Relaxed structures from a DFT study of the reaction PH* → P* + H* (decomposition of an adsorbed fragment; the group's H moves to a surface Ge atom that is bonded to its site) bridging neighbouring atoms of two dimers in one row (Si and Si) on otherwise clean Si0.5Ge0.5(001)-2×1, strained to the lattice of Si (−2.0%)

They can include metastable forms and reference structures, such as a clean host or a free molecule. Learned potentials proposed many of the starting structures, and made any amorphous part.

A slab (Ge56H33PSi56), relaxed in r2SCAN+rVV10 with the first 64 atoms held:
146
Lattice="15.3748 0 0 0 15.3748 0 0 0 25" pbc="T T F"
H 1.922 0.803 6.033
H 5.766 0.766 6
H 9.609 0.803 6.033
H 13.453 0.766 6
H 1.922 3.04 6.033
H 9.609 3.04 6.033
H 5.766 3.078 6
H 13.453 3.078 6
H 1.922 4.647 6.033
H 5.766 4.647 6.033
H 9.609 4.61 6
H 13.453 4.61 6
H 1.922 6.884 6.033
H 5.766 6.884 6.033
H 9.609 6.921 6
H 13.453 6.921 6
H 1.922 8.453 6
H 5.766 8.453 6
H 9.609 8.453 6
H 13.453 8.491 6.033
H 13.453 10.728 6.033
H 1.922 10.765 6
H 5.766 10.765 6
H 9.609 10.765 6
H 1.922 12.335 6.033
H 5.766 12.335 6.033
H 9.609 12.297 6
H 13.453 12.335 6.033
H 1.922 14.571 6.033
H 5.766 14.571 6.033
H 9.609 14.609 6
H 13.453 14.571 6.033
Si 1.922 1.922 7.018
Ge 5.766 1.922 7.018
Si 9.609 1.922 7.018
Ge 13.453 1.922 7.018
Si 1.922 5.766 7.018
Si 5.766 5.766 7.018
Ge 9.609 5.766 7.018
Ge 13.453 5.766 7.018
Ge 1.922 9.609 7.018
Ge 5.766 9.609 7.018
Ge 9.609 9.609 7.018
Si 13.453 9.609 7.018
Si 1.922 13.453 7.018
Si 5.766 13.453 7.018
Ge 9.609 13.453 7.018
Si 13.453 13.453 7.018
Si 0 1.922 8.424
Ge 3.844 1.922 8.424
Si 7.687 1.922 8.424
Ge 11.531 1.922 8.424
Ge 0 5.766 8.424
Si 3.844 5.766 8.424
Ge 7.687 5.766 8.424
Ge 11.531 5.766 8.424
Ge 0 9.609 8.424
Si 3.844 9.609 8.424
Si 7.687 9.609 8.424
Si 11.531 9.609 8.424
Ge 0 13.453 8.424
Ge 3.844 13.453 8.424
Si 7.687 13.453 8.424
Si 11.531 13.453 8.424
Si 7.681 0 9.804
Si 15.325 0.028 9.813
Ge 15.337 3.808 9.836
Si 3.895 3.867 9.797
Si 11.587 3.854 9.848
Ge 3.811 7.678 9.794
Ge 7.666 7.714 9.85
Ge 11.527 7.718 9.85
Si 15.349 7.682 9.811
Si 0.006 11.534 9.807
Ge 3.851 11.51 9.816
Si 7.694 11.531 9.758
Si 11.562 11.533 9.768
Ge 7.681 3.83 9.858
Ge 11.541 15.341 9.874
Ge 3.85 15.369 9.885
Si 1.855 0.022 11.148
Si 1.868 7.704 11.131
Si 1.904 11.496 11.137
Si 9.621 11.588 11.062
Si 9.562 0.003 11.193
Ge 1.97 3.801 11.152
Ge 9.666 3.86 11.237
Si 9.594 7.765 11.21
Ge 5.808 11.562 11.238
Ge 13.482 11.564 11.241
Si 13.475 -0.001 11.296
Ge 5.749 3.825 11.336
Si 13.451 3.786 11.289
Ge 5.711 7.645 11.295
Ge 13.48 7.69 11.297
Ge 5.811 15.351 11.344
Si 1.922 1.883 12.54
Ge 1.95 5.786 12.51
Si 1.946 9.598 12.474
Si 9.693 9.729 12.454
Ge 1.916 13.441 12.496
Si 9.581 13.426 12.49
Si 9.578 1.9 12.563
Si 13.427 1.897 12.7
Ge 13.489 5.702 12.737
Ge 9.575 5.896 12.671
Ge 5.631 9.623 12.659
Si 13.529 9.639 12.662
Si 13.503 13.477 12.701
Ge 5.743 1.901 12.845
Ge 5.729 5.752 12.835
Ge 5.823 13.404 12.843
Si 7.71 9.556 13.746
Si 0.101 9.605 13.961
Ge 11.549 9.753 13.961
Ge 11.489 13.273 13.975
Ge 0.03 1.827 14.056
Si 3.697 2.01 14.091
Ge 11.453 2.01 14.071
Si 0.098 5.799 14.059
Si 3.676 9.682 14.051
Si 3.754 13.294 14.076
Si 7.877 13.367 14.126
Si 0.054 13.559 14.068
Ge 7.806 1.783 14.159
Ge 11.546 5.444 14.202
Ge 3.709 5.698 14.178
Ge 7.707 5.733 14.276
Si 1.006 11.584 14.785
Si 1.002 3.82 14.855
Ge 10.866 7.633 14.854
Ge 2.864 15.325 14.891
Ge 10.541 15.297 14.862
Si 8.776 11.365 15.098
Si 0.762 7.731 15.197
Si 8.5 7.834 15.165
Si 3.155 7.746 15.27
Ge 8.539 3.745 15.472
Ge 3.273 11.496 15.648
Si 8.277 15.221 15.581
Si 11.025 3.707 15.745
Ge 3.256 3.783 15.73
Ge 11.153 11.494 15.696
Ge 0.48 15.343 15.697
P 7.533 9.715 16.013
H 3.625 7.824 16.684
